Hf10Ga6C (P-31m)

The starting structure is a guess, made by putting other elements into another crystal's structure, and relaxing or resizing it with learned potentials.

How was it computed?
We optimised the atoms and lattice with plane-wave r2SCAN in our DFT code, keeping the symmetry. We then ran the hybrid HSE06 (our DFT code) on the result. For comparison we relaxed it with PBEsol (our DFT code) and the machine-learned potential PET-OMat-S.

Computing times, on virtual CPUs of a shared AMD EPYC server
Method | k-points | One run
r2SCAN (our DFT code) | 5×5×6 | 80 s on 2 CPUs
r2SCAN (VASP) | 5×5×6 | not given
PBEsol (our DFT code) | 5×5×6 | 1.7 min on 1 CPU
r2SCAN+SOC (our DFT code) | 5×5×6 | 2.1 min on 6 CPUs
HSE06 (our DFT code) | 5×5×6 | 1.8 min on 16 CPUs
HISS (our DFT code) | 5×5×6 | 1.7 min on 16 CPUs
PET-OMat-S | n/a | under 1 s on 1 CPU
One run is the wall time to compute the 17-atom cell from scratch, at fixed geometry with those k-points, plus any analysis of its bands, orbitals and charges, which differs between methods.

The formation energy's elemental references include diamond-cubic C. HSE06 tends to make a metal's bands too wide and its moments too large, so a GGA is often nearer to measurement. The density of states is a broadened average over interpolated bands, and can be 20% or more from the value at the Fermi level itself.

Where are the atoms?
data_Hf10Ga6C
_symmetry_space_group_name_H-M 'P-31m'
_symmetry_Int_Tables_number 162
_cell_length_a 7.968
_cell_length_b 7.968
_cell_length_c 5.684
_cell_angle_alpha 90
_cell_angle_beta 90
_cell_angle_gamma 120
loop_
_atom_site_label
_atom_site_fract_x
_atom_site_fract_y
_atom_site_fract_z
C1 0 0 0
Ga1 0 0.6026 0.2529
Hf1 0.3333 0.6667 0
Hf2 0.3333 0.6667 0.5
Hf3 0 0.2342 0.2392

What is known of its stability?
At 0 K, PBEsol finds no imaginary vibration at the zone centre, though PET-OMat-S finds a vibration that is very soft or unstable.

What does the calculation predict?
Formation energy (eV/atom): r2SCAN gives −0.627, PBEsol gives −0.589, PET-OMat-S gives −0.537
Volume per atom (Å³): r2SCAN gives 18.39, PBEsol gives 17.98, PET-OMat-S gives 18.60
Bulk modulus (GPa): PBEsol gives 134
Density of states within 0.4 eV of E_F (states/eV per atom): r2SCAN gives 0.61, HSE06 gives 0.50, PBEsol gives 0.68
Shear modulus (GPa): PBEsol gives 77
Debye temperature from elasticity (K): PBEsol gives 319

It has no band gap in r2SCAN, and the states at the Fermi level are mainly Hf d. It has none in HSE06 or HISS either.